Relaxed structures from a DFT study of these cases:
- HfCl4 adsorbed on a full inhibitor layer of butylphosphonic acid (bound by BuPO3H2 → PC4H10O3* + ½ H2; 5.7 per nm²) on bare Ru(0001)
- the reaction [C4H10O3P]H* + HfCl4 → [C4H10O3P]HfCl3* + HCl at a full inhibitor layer of butylphosphonic acid (bound by BuPO3H2 → PC4H10O3* + ½ H2; 5.7 per nm²) on bare Ru(0001)
- the reaction HfCl4 → HfCl3* + Cl* at a full inhibitor layer of butylphosphonic acid (bound by BuPO3H2 → PC4H10O3* + ½ H2; 5.7 per nm²) on bare Ru(0001)
- HfCl4 adsorbed on a full inhibitor layer of butylphosphonic acid (bound by BuPO3H2 → PC4H10O3* + ½ H2; 5.7 per nm²), less one molecule per cell, on bare Ru(0001)
- the reaction [C4H10O3P]H* + HfCl4 → [C4H10O3P]HfCl3* + HCl at a full inhibitor layer of butylphosphonic acid (bound by BuPO3H2 → PC4H10O3* + ½ H2; 5.7 per nm²), less one molecule per cell, on bare Ru(0001)
- the reaction HfCl4 → HfCl3* + Cl* at a full inhibitor layer of butylphosphonic acid (bound by BuPO3H2 → PC4H10O3* + ½ H2; 5.7 per nm²), less one molecule per cell, on bare Ru(0001)

They can include metastable forms and reference structures, such as a clean host or a free molecule. Learned potentials proposed many of the starting structures, and made any amorphous part.

A slab (C36H90O27P9Ru100), relaxed in r2SCAN+rVV10 with the first 50 atoms held:
262
Lattice="13.485 0 0 -6.7425 11.6784 0 0 0 30" pbc="T T F"
Ru 0 1.557 6
Ru 2.697 1.557 6
Ru 5.394 1.557 6
Ru 8.091 1.557 6
Ru 10.788 1.557 6
Ru -1.349 3.893 6
Ru 1.348 3.893 6
Ru 4.045 3.893 6
Ru 6.742 3.893 6
Ru 9.439 3.893 6
Ru -2.697 6.229 6
Ru 0 6.229 6
Ru 2.697 6.229 6
Ru 5.394 6.229 6
Ru 8.091 6.229 6
Ru -4.046 8.564 6
Ru -1.349 8.564 6
Ru 1.348 8.564 6
Ru 4.045 8.564 6
Ru 6.742 8.564 6
Ru -5.394 10.9 6
Ru -2.697 10.9 6
Ru 0 10.9 6
Ru 2.697 10.9 6
Ru 5.394 10.9 6
Ru 1.348 0.779 8.126
Ru 4.045 0.779 8.126
Ru 6.742 0.779 8.126
Ru 9.439 0.779 8.126
Ru 12.136 0.779 8.126
Ru 0 3.114 8.126
Ru 2.697 3.114 8.126
Ru 5.394 3.114 8.126
Ru 8.091 3.114 8.126
Ru 10.788 3.114 8.126
Ru -1.349 5.45 8.126
Ru 1.348 5.45 8.126
Ru 4.045 5.45 8.126
Ru 6.742 5.45 8.126
Ru 9.439 5.45 8.126
Ru -2.697 7.786 8.126
Ru 0 7.786 8.126
Ru 2.697 7.786 8.126
Ru 5.394 7.786 8.126
Ru 8.091 7.786 8.126
Ru -4.046 10.121 8.126
Ru -1.349 10.121 8.126
Ru 1.348 10.121 8.126
Ru 4.045 10.121 8.126
Ru 6.742 10.121 8.126
Ru 5.398 1.559 10.242
Ru 10.787 1.555 10.249
Ru 4.04 3.896 10.246
Ru 2.686 6.232 10.248
Ru 5.402 6.23 10.245
Ru 0.001 10.891 10.25
Ru 0.001 1.561 10.259
Ru 2.697 1.557 10.25
Ru 8.092 1.562 10.254
Ru -1.351 3.889 10.27
Ru 1.342 3.898 10.262
Ru 6.75 3.896 10.26
Ru 9.431 3.894 10.271
Ru -2.701 6.228 10.268
Ru -0.001 6.223 10.264
Ru 8.091 6.232 10.26
Ru -4.047 8.565 10.26
Ru -1.346 8.568 10.262
Ru 1.351 8.563 10.252
Ru 4.044 8.561 10.254
Ru 6.738 8.569 10.257
Ru -5.393 10.898 10.264
Ru -2.687 10.892 10.263
Ru 2.706 10.89 10.257
Ru 5.393 10.898 10.263
Ru 1.365 0.784 12.295
Ru 4.067 0.783 12.265
Ru 6.737 0.755 12.266
Ru 9.426 0.752 12.267
Ru 12.12 0.793 12.276
Ru -0.001 3.115 12.311
Ru 2.692 3.115 12.277
Ru 5.386 3.12 12.271
Ru 8.075 3.097 12.32
Ru 10.771 3.101 12.3
Ru -1.359 5.448 12.305
Ru 6.745 5.449 12.3
Ru 1.361 5.474 12.318
Ru 4.049 5.483 12.266
Ru 9.427 5.461 12.303
Ru -2.693 7.788 12.288
Ru 0.014 7.768 12.284
Ru 2.704 7.801 12.277
Ru 5.38 7.78 12.256
Ru 8.074 7.803 12.294
Ru -4.03 10.127 12.298
Ru -1.304 10.118 12.326
Ru 1.374 10.098 12.268
Ru 4.045 10.072 12.335
Ru 6.736 10.12 12.305
O 9.197 0.598 14.325
O 11.982 0.781 14.333
O 4.146 5.575 14.34
O -0.082 7.662 14.347
O 4.105 0.794 14.367
O 10.683 3.127 14.396
O 2.646 3.15 14.396
O 6.664 5.291 14.429
O 9.463 5.423 14.431
O 8.139 8.006 14.371
O 1.541 0.657 14.463
O 6.758 0.692 14.504
O 7.99 2.905 14.484
O 0.098 3.294 14.451
O 5.185 3.267 14.504
O 1.432 5.402 14.481
O -2.604 8.001 14.509
O -1.088 10.008 14.539
O 4.28 10.008 14.53
O -3.899 10.236 14.469
H 4.204 3.03 14.593
H -3.248 8.767 14.608
O 6.699 10.452 14.607
H -6.087 11.245 14.597
H 5.84 0.962 14.748
H -0.831 4.502 14.675
O -1.536 5.249 14.685
P 2.895 0.03 14.905
P 8.112 1.469 14.925
P 1.428 3.929 14.92
P 5.322 4.834 14.938
P 10.55 4.515 14.978
H 5.518 8.469 14.998
P -1.133 8.556 14.956
P 5.261 11.09 14.955
H 2.151 6.678 15.197
O 2.606 7.508 15.537
H 8.227 5.831 15.582
O 5.922 7.83 15.631
P 7.522 7.793 15.695
O 7.926 6.428 16.325
H 12.332 1.749 16.474
H 1.119 9.604 16.605
C 2.971 0.151 16.706
H 4.907 1.059 16.677
C 8.411 1.286 16.681
C 1.478 3.773 16.703
H 9.191 3.976 16.738
C 10.24 4.303 16.746
C 4.961 4.772 16.72
C -1.079 8.191 16.716
H 7.747 9.932 16.68
H 2.775 10.111 16.742
C 5.135 11.358 16.732
H 8.603 0.22 16.802
H 9.382 1.778 16.798
H 4.008 5.307 16.755
H -1.737 7.324 16.8
H 4.736 7.812 16.802
H 3.598 2.183 16.938
H 1.554 2.695 16.882
H 4.726 3.719 16.897
H -0.081 7.796 16.918
H 4.057 11.438 16.891
H 2.41 4.225 17.046
H -4.368 8.868 16.98
C 8.023 8.922 16.977
H 1.962 0.363 17.065
H 10.823 3.431 17.056
P 2.571 7.797 17.072
H -3.507 10.849 17.093
C 12.516 0.98 17.23
C 3.963 1.192 17.21
C 2.014 9.495 17.222
H 0.12 0.878 17.288
H -0.595 3.832 17.275
H 0.207 5.409 17.287
H 5.458 10.467 17.279
H -3.512 6.357 17.387
H 6.991 2.717 17.497
C 0.334 4.352 17.524
O 4.092 7.843 17.539
H -2.457 9.599 17.596
H -0.786 10.091 17.712
H 6.621 1.033 17.822
C 7.44 1.751 17.753
C -3.082 5.429 17.77
H 6.028 6.321 17.78
C -1.449 9.221 17.771
C 5.788 5.27 17.896
O 1.801 6.868 17.924
H 6.744 4.744 17.963
H -2.023 5.605 17.96
C 7.479 8.583 18.365
H 6.385 8.657 18.375
H 10.871 1.336 18.557
C 11.963 1.417 18.587
H 7.718 7.546 18.615
C 4.237 1.122 18.706
H -1.306 2.476 18.738
C 1.737 9.874 18.679
H 1.115 10.776 18.71
H 8.64 4.855 18.833
H 4.708 0.16 18.933
H 4.98 1.885 18.947
H 8.95 2.592 18.996
C 0.67 4.194 19.005
H 4.003 5.563 19.044
C 8.166 1.842 19.093
C 9.693 5.046 19.068
H 1.141 9.08 19.13
H -5.64 10.549 19.119
H 0.747 3.126 19.236
H 1.661 4.628 19.164
C 4.987 5.103 19.185
H -2.204 7.838 19.199
H -0.474 8 19.236
C -1.401 8.575 19.152
H 3.533 10.948 19.156
H 8.685 0.897 19.274
H 2.247 0.597 19.405
H 4.807 4.038 19.376
H 10.103 4.092 19.419
H -4.329 9.425 19.402
C -5.422 9.518 19.413
H 2.607 2.324 19.453
H 3.632 9.232 19.48
C 2.968 10.098 19.547
C 3.03 1.331 19.602
H 5.628 11.241 19.655
C 12.499 0.639 19.78
H -0.383 5.916 19.762
H 0.079 0.835 19.923
H -1.304 4.411 19.887
H 9.382 7.028 19.907
C -0.306 4.847 19.966
H 6.719 3.087 20.128
C 9.772 6.052 20.205
H 5.743 6.83 20.235
C 7.293 2.173 20.292
C -1.521 9.533 20.327
H -2.454 10.102 20.299
H -0.697 10.252 20.338
C 5.677 5.749 20.377
H 6.584 1.369 20.506
H 6.696 5.373 20.508
H -2.688 6.194 20.549
H 11.985 0.925 20.701
H 3.304 1.242 20.656
C 7.535 9.26 20.816
H 6.447 9.354 20.848
H 0.023 4.725 21.001
C 2.593 10.347 21.002
H 9.182 5.71 21.058
H 1.911 11.196 21.1
H 7.903 2.322 21.186
H 7.787 8.252 21.153
H 5.132 5.566 21.305
H -1.498 8.99 21.274
H 2.089 9.474 21.423
H -5.531 9.969 21.532
H 3.472 10.554 21.615

A slab (C36Cl3H89HfO27P9Ru100), relaxed in r2SCAN+rVV10 with the first 50 atoms held:
265
Lattice="13.485 0 0 -6.7425 11.6784 0 0 0 32.5" pbc="T T F"
Ru 0 1.557 6
Ru 2.697 1.557 6
Ru 5.394 1.557 6
Ru 8.091 1.557 6
Ru 10.788 1.557 6
Ru -1.349 3.893 6
Ru 1.348 3.893 6
Ru 4.045 3.893 6
Ru 6.742 3.893 6
Ru 9.439 3.893 6
Ru -2.697 6.229 6
Ru 0 6.229 6
Ru 2.697 6.229 6
Ru 5.394 6.229 6
Ru 8.091 6.229 6
Ru -4.046 8.564 6
Ru -1.349 8.564 6
Ru 1.348 8.564 6
Ru 4.045 8.564 6
Ru 6.742 8.564 6
Ru -5.394 10.9 6
Ru -2.697 10.9 6
Ru 0 10.9 6
Ru 2.697 10.9 6
Ru 5.394 10.9 6
Ru 1.348 0.779 8.126
Ru 4.045 0.779 8.126
Ru 6.742 0.779 8.126
Ru 9.439 0.779 8.126
Ru 12.136 0.779 8.126
Ru 0 3.114 8.126
Ru 2.697 3.114 8.126
Ru 5.394 3.114 8.126
Ru 8.091 3.114 8.126
Ru 10.788 3.114 8.126
Ru -1.349 5.45 8.126
Ru 1.348 5.45 8.126
Ru 4.045 5.45 8.126
Ru 6.742 5.45 8.126
Ru 9.439 5.45 8.126
Ru -2.697 7.786 8.126
Ru 0 7.786 8.126
Ru 2.697 7.786 8.126
Ru 5.394 7.786 8.126
Ru 8.091 7.786 8.126
Ru -4.046 10.121 8.126
Ru -1.349 10.121 8.126
Ru 1.348 10.121 8.126
Ru 4.045 10.121 8.126
Ru 6.742 10.121 8.126
Ru 5.393 1.561 10.244
Ru 10.787 1.552 10.245
Ru 2.694 6.233 10.249
Ru 0.001 10.89 10.245
Ru 0.004 1.557 10.259
Ru 2.697 1.555 10.251
Ru 8.09 1.564 10.252
Ru -1.349 3.887 10.264
Ru 1.343 3.899 10.253
Ru 4.042 3.904 10.253
Ru 6.748 3.897 10.265
Ru 9.428 3.89 10.268
Ru -2.701 6.217 10.252
Ru -0.001 6.23 10.263
Ru 5.4 6.232 10.27
Ru 8.088 6.232 10.262
Ru -4.052 8.566 10.251
Ru -1.336 8.567 10.254
Ru 1.35 8.561 10.255
Ru 4.046 8.559 10.261
Ru 6.738 8.572 10.266
Ru -5.395 10.897 10.273
Ru -2.688 10.894 10.261
Ru 2.704 10.89 10.254
Ru 5.396 10.894 10.264
Ru -2.684 7.772 12.241
Ru 1.363 0.785 12.303
Ru 4.057 0.785 12.269
Ru 6.732 0.753 12.259
Ru 9.422 0.754 12.267
Ru 12.124 0.792 12.273
Ru 0.002 3.11 12.303
Ru 2.692 3.112 12.265
Ru 5.381 3.125 12.275
Ru 8.072 3.096 12.324
Ru 10.773 3.094 12.287
Ru -1.356 5.444 12.296
Ru 6.749 5.444 12.31
Ru 1.363 5.474 12.292
Ru 4.044 5.5 12.312
Ru 9.431 5.452 12.295
Ru 0.024 7.772 12.318
Ru 2.7 7.799 12.272
Ru 5.38 7.791 12.287
Ru 8.076 7.805 12.293
Ru -4.026 10.12 12.296
Ru -1.309 10.115 12.31
Ru 1.372 10.097 12.266
Ru 4.034 10.084 12.327
Ru 6.743 10.132 12.332
O 9.181 0.595 14.326
O 12.013 0.762 14.296
O 4.103 0.792 14.385
O 2.647 3.135 14.378
O 10.697 3.092 14.374
O 6.7 5.255 14.435
O 1.443 5.418 14.373
O 9.507 5.388 14.434
O -2.596 7.849 14.373
O 8.168 8.004 14.354
O 6.729 0.668 14.488
O 7.97 2.885 14.511
O 0.117 3.288 14.459
O 5.148 3.28 14.497
O 4.157 5.606 14.521
O -0.075 7.719 14.475
O -1.189 10.007 14.495
O 4.172 10.081 14.453
O -3.848 10.163 14.455
H 4.142 3.093 14.565
H -0.785 4.445 14.633
O -1.492 5.21 14.648
H -3.403 8.387 14.565
O 6.682 10.407 14.551
O 1.61 0.566 14.745
H 5.805 0.938 14.725
H -5.858 11.463 14.719
P 8.079 1.441 14.922
P 1.449 3.978 14.857
P -1.23 8.564 14.934
P 5.286 11.031 14.884
P 10.605 4.478 14.961
P 5.378 4.81 14.986
P -3.711 11.573 14.991
H 8.603 5.946 15.532
O 5.981 7.603 15.539
H 3.317 6.501 15.62
P 7.524 7.753 15.676
H -0.688 1.571 16.34
O 8.215 6.494 16.296
O 2.767 6.874 16.382
H 5.467 7.816 16.391
C 1.551 3.91 16.635
H -4.747 9.47 16.641
H 10.793 0.015 16.699
C 8.307 1.21 16.689
H 3.365 2.019 16.698
H 9.307 3.907 16.749
C 10.356 4.231 16.733
H -1.755 7.251 16.74
C -1.68 8.336 16.662
H -2.715 8.699 16.683
H -2.188 11.401 16.745
C 5.095 11.369 16.655
H 8.663 0.18 16.771
H 1.426 2.85 16.847
C 5.196 4.641 16.795
H 7.033 9.737 16.847
H 2.896 9.924 16.823
C -3.271 11.572 16.753
H 9.169 1.842 16.926
H 4.846 3.612 16.93
H 2.574 4.173 16.913
H 1.402 9.038 16.911
C 7.812 8.983 16.936
H 10.95 3.344 16.971
H 4.339 5.273 17.031
C 12.719 0.842 17.152
H 0.249 0.47 17.334
H -0.445 4.344 17.266
H 0.615 5.75 17.29
H 5.174 10.46 17.258
H -3.724 10.744 17.292
C 3.113 1.223 17.402
H 6.547 2.271 17.402
H 2.028 1.251 17.517
C 0.571 4.675 17.496
H -3.47 6.211 17.531
C 2.309 9.267 17.472
P 3.254 7.754 17.559
H 6.545 0.549 17.722
C 7.188 1.436 17.698
H 7.118 4.244 17.718
H 6.687 5.924 17.675
O 4.728 7.963 17.675
H -0.616 9.917 17.707
C 6.277 4.935 17.824
C -2.941 5.301 17.81
H -1.886 5.554 17.925
C -0.955 8.889 17.874
H -0.068 8.288 18.082
C 12.197 1.544 18.415
H 11.1 1.563 18.386
H -0.981 2.592 18.38
C 7.906 8.454 18.367
H -4.606 7.979 18.511
H 4.84 1.538 18.621
H 7.151 7.685 18.551
C 3.758 1.541 18.743
H 1.285 10.693 18.713
C 2.01 9.885 18.84
H 8.928 4.546 18.948
O 2.744 7.014 18.884
H -2.769 9.446 18.864
H 3.481 2.569 19.002
C 0.908 4.38 18.952
H -5.274 10.482 19.024
H 3.624 11.276 19.01
C 7.804 1.688 19.077
H 8.261 2.68 19.064
H 0.951 3.295 19.105
H 1.941 4.71 19.113
C 9.977 4.786 19.131
C -1.888 8.83 19.078
H 8.641 0.996 19.202
C 5.683 4.85 19.225
H -2.263 7.807 19.169
H 5.127 3.918 19.348
H 4.93 5.661 19.267
H 10.461 3.835 19.39
C 7.696 9.579 19.371
H 6.63 9.826 19.375
H 1.505 9.146 19.467
H 4.04 9.676 19.547
C 3.237 10.421 19.568
C 12.664 0.967 19.742
H -3.099 11.271 19.709
H 0.268 1.014 19.818
H -0.171 6.065 19.799
C 3.377 0.633 19.901
H -1.022 4.527 19.879
H 5.633 11.602 19.864
C -0.04 4.99 19.964
H 2.303 0.669 20.097
H 9.48 6.655 20.11
H 6.056 2.273 20.248
H 6.437 0.559 20.324
C 6.877 1.557 20.274
H 7.418 4.227 20.346
C 10.045 5.745 20.311
H 7.215 5.976 20.257
H -0.851 10.271 20.321
C 6.681 5.029 20.353
C -1.254 9.259 20.387
H 12.249 1.528 20.584
H -2.418 6.036 20.554
Hf 3.104 6.558 20.743
H -0.433 8.596 20.659
H 3.887 0.938 20.817
H -4.24 9.099 20.806
C -5.323 9.241 20.778
H 0.298 4.839 20.992
C 2.945 10.823 21.006
H 7.701 8.318 21.137
H 2.155 11.575 21.058
H 7.423 1.724 21.205
H 9.614 5.287 21.205
H -1.974 9.242 21.208
H 6.192 5.013 21.327
Cl 4.944 7.757 21.431
Cl 3.297 4.371 21.541
H -5.574 10.034 21.486
H 3.831 11.235 21.491
H 2.613 9.967 21.597
Cl 1.449 7.445 22.091

A slab (C32Cl4H80HfO24P8Ru100), relaxed in r2SCAN+rVV10 with the first 50 atoms held:
249
Lattice="13.485 0 0 -6.7425 11.6784 0 0 0 32.5" pbc="T T F"
Ru 0 1.557 6
Ru 2.697 1.557 6
Ru 5.394 1.557 6
Ru 8.091 1.557 6
Ru 10.788 1.557 6
Ru -1.349 3.893 6
Ru 1.348 3.893 6
Ru 4.045 3.893 6
Ru 6.742 3.893 6
Ru 9.439 3.893 6
Ru -2.697 6.229 6
Ru 0 6.229 6
Ru 2.697 6.229 6
Ru 5.394 6.229 6
Ru 8.091 6.229 6
Ru -4.046 8.564 6
Ru -1.349 8.564 6
Ru 1.348 8.564 6
Ru 4.045 8.564 6
Ru 6.742 8.564 6
Ru -5.394 10.9 6
Ru -2.697 10.9 6
Ru 0 10.9 6
Ru 2.697 10.9 6
Ru 5.394 10.9 6
Ru 1.348 0.779 8.126
Ru 4.045 0.779 8.126
Ru 6.742 0.779 8.126
Ru 9.439 0.779 8.126
Ru 12.136 0.779 8.126
Ru 0 3.114 8.126
Ru 2.697 3.114 8.126
Ru 5.394 3.114 8.126
Ru 8.091 3.114 8.126
Ru 10.788 3.114 8.126
Ru -1.349 5.45 8.126
Ru 1.348 5.45 8.126
Ru 4.045 5.45 8.126
Ru 6.742 5.45 8.126
Ru 9.439 5.45 8.126
Ru -2.697 7.786 8.126
Ru 0 7.786 8.126
Ru 2.697 7.786 8.126
Ru 5.394 7.786 8.126
Ru 8.091 7.786 8.126
Ru -4.046 10.121 8.126
Ru -1.349 10.121 8.126
Ru 1.348 10.121 8.126
Ru 4.045 10.121 8.126
Ru 6.742 10.121 8.126
Ru 5.403 1.556 10.247
Ru 10.777 1.553 10.243
Ru 0.001 6.225 10.238
Ru 0.004 1.564 10.252
Ru 2.699 1.561 10.254
Ru 8.1 1.56 10.263
Ru -1.354 3.89 10.257
Ru 1.342 3.897 10.256
Ru 4.044 3.896 10.256
Ru 6.751 3.897 10.264
Ru 9.432 3.896 10.26
Ru -2.704 6.221 10.254
Ru 2.696 6.228 10.255
Ru 5.4 6.231 10.251
Ru 8.091 6.231 10.254
Ru -4.054 8.562 10.261
Ru -1.351 8.56 10.252
Ru 1.349 8.563 10.273
Ru 4.048 8.574 10.251
Ru 6.743 8.567 10.262
Ru -5.396 10.9 10.265
Ru -2.693 10.895 10.254
Ru 0.018 10.885 10.269
Ru 2.695 10.891 10.285
Ru 5.394 10.901 10.264
Ru 1.368 0.792 12.297
Ru 4.069 0.784 12.27
Ru 6.747 0.754 12.268
Ru 9.433 0.778 12.319
Ru 12.122 0.823 12.262
Ru -0.023 3.126 12.302
Ru 2.683 3.123 12.288
Ru 5.384 3.113 12.274
Ru 8.097 3.126 12.317
Ru 10.77 3.147 12.275
Ru -1.387 5.429 12.271
Ru 9.466 5.43 12.276
Ru 1.338 5.469 12.29
Ru 4.051 5.464 12.291
Ru 6.754 5.45 12.312
Ru -0.034 7.744 12.279
Ru -2.724 7.755 12.285
Ru 2.74 7.785 12.282
Ru 5.399 7.796 12.251
Ru 8.074 7.785 12.317
Ru -4.04 10.127 12.29
Ru -1.328 10.109 12.284
Ru 4.076 10.121 12.327
Ru 6.738 10.127 12.314
Ru 1.366 10.061 12.364
O 12.006 0.947 14.317
O 4.13 0.772 14.404
O 0.02 3.233 14.399
O 2.575 3.204 14.432
O 1.305 5.411 14.404
O -0.382 7.539 14.352
O 8.087 7.94 14.434
O -1.249 9.993 14.382
O -3.956 10.227 14.439
O 1.578 0.696 14.488
O 6.775 0.731 14.46
O 9.254 0.763 14.464
O 8.005 2.999 14.45
O 5.117 3.234 14.514
O 6.629 5.265 14.476
O 3.239 7.797 14.464
O 4.279 10.206 14.513
H 4.115 3.037 14.585
O 4.099 5.519 14.562
O -2.773 7.964 14.559
H -3.453 8.696 14.631
H -6.072 11.337 14.634
H 5.838 0.918 14.724
H 3.569 6.852 14.695
O 1.493 9.562 14.658
O 6.685 10.565 14.669
P 2.905 0.005 14.902
P 8.075 1.571 14.94
P 1.284 3.937 14.873
P -1.32 8.583 14.911
P 5.319 4.745 15.024
P 5.269 11.263 14.962
H 5.56 8.567 15.09
H 1.24 6.615 15.421
P 2.225 8.533 15.45
H 7.574 5.693 15.678
O 5.895 7.912 15.737
P 7.479 7.76 15.772
O 1.48 7.32 16.111
O 7.779 6.357 16.403
H -0.933 1.945 16.505
C 2.979 0.002 16.703
C 7.968 1.598 16.73
C 1.291 4.011 16.672
H -0.183 5.608 16.708
C -1.268 8.664 16.716
H -5.68 9.86 16.724
C 5.16 11.595 16.733
H 3.236 2.141 16.777
C 5.407 4.511 16.811
H 4.094 9.059 16.799
H 2.86 10.298 16.831
H -1.126 10.821 16.79
H 10.845 0.139 16.912
H 8.622 3.643 16.87
H 2.23 4.516 16.934
C 3.023 9.223 16.909
H 6.916 1.769 16.987
H 4.831 3.603 17.007
H 6.453 4.243 16.998
H -4.315 8.79 17.003
C 8.08 8.855 17.036
H -3.208 10.798 17.026
H 8.224 0.602 17.105
H 0.314 0.889 17.109
H 9.894 2.488 17.145
H 1.355 2.992 17.061
H -0.701 7.8 17.067
H -2.296 8.529 17.071
H 0.38 10.014 17.055
H -4.786 11.539 17.054
C 12.731 1.115 17.195
H 4.642 1.238 17.3
C 3.546 1.261 17.346
H -0.76 4.092 17.347
C 0.114 4.75 17.316
C -0.685 9.956 17.291
H 5.397 10.689 17.297
C 8.837 2.686 17.356
H 5.188 6.603 17.389
C 4.967 5.61 17.78
H 3.878 5.566 17.901
C 2.567 8.704 18.271
H 2.842 7.652 18.377
C 7.564 8.544 18.44
H 1.479 8.738 18.359
H 6.497 8.792 18.5
C 12.398 1.53 18.629
H 1.314 5.937 18.621
H 7.643 7.472 18.638
H 11.327 1.757 18.682
C 0.489 5.222 18.719
H 1.982 1.442 18.793
C 3.076 1.379 18.791
C -0.904 10.038 18.799
H -0.569 2.468 18.856
C 8.603 2.814 18.856
H -1.115 6.672 18.915
H 7.53 2.949 19.035
H 3.403 3.507 19.014
H 9.126 4.912 18.96
H 6.715 5.638 19.016
H -1.981 10.063 19.007
H 6.097 0.506 19.061
C 5.647 5.429 19.136
H 3.028 10.582 19.225
H 0.842 11.252 19.236
H 3.328 0.457 19.327
H 10.452 3.818 19.338
H 0.887 4.374 19.291
H -0.532 9.12 19.269
H -5.144 10.37 19.277
H 8.873 1.876 19.358
H 5.582 4.383 19.44
H 4.281 9.374 19.38
C 3.193 9.511 19.403
C -0.232 11.245 19.436
C 3.656 2.573 19.523
C 9.378 3.973 19.461
C -0.656 5.863 19.488
H -4.107 8.977 19.498
C -5.154 9.302 19.517
H 5.525 11.218 19.502
H 4.744 2.501 19.575
C 12.743 0.502 19.697
H -1.44 5.137 19.708
H 0.335 0.334 19.751
H 5.095 7.361 19.956
C 5.047 6.303 20.224
H 3.995 6.049 20.382
H -0.314 6.281 20.438
H 3.282 2.642 20.547
H 9.174 4.088 20.527
H -0.358 11.231 20.522
H 12.414 0.833 20.684
C 2.649 9.127 20.77
H 1.575 9.322 20.828
C 7.746 9.084 20.904
H 6.709 9.427 20.947
H 2.803 8.065 20.969
H 5.567 6.176 21.176
H 7.753 8.023 21.166
H 3.132 9.692 21.57
H -5.177 9.623 21.667
Cl 6.561 2.684 21.945
Cl -2.878 11.671 22.198
Hf 5.734 0.924 23.189
Cl 0.621 10.994 23.451
Cl 5.134 1.72 25.263
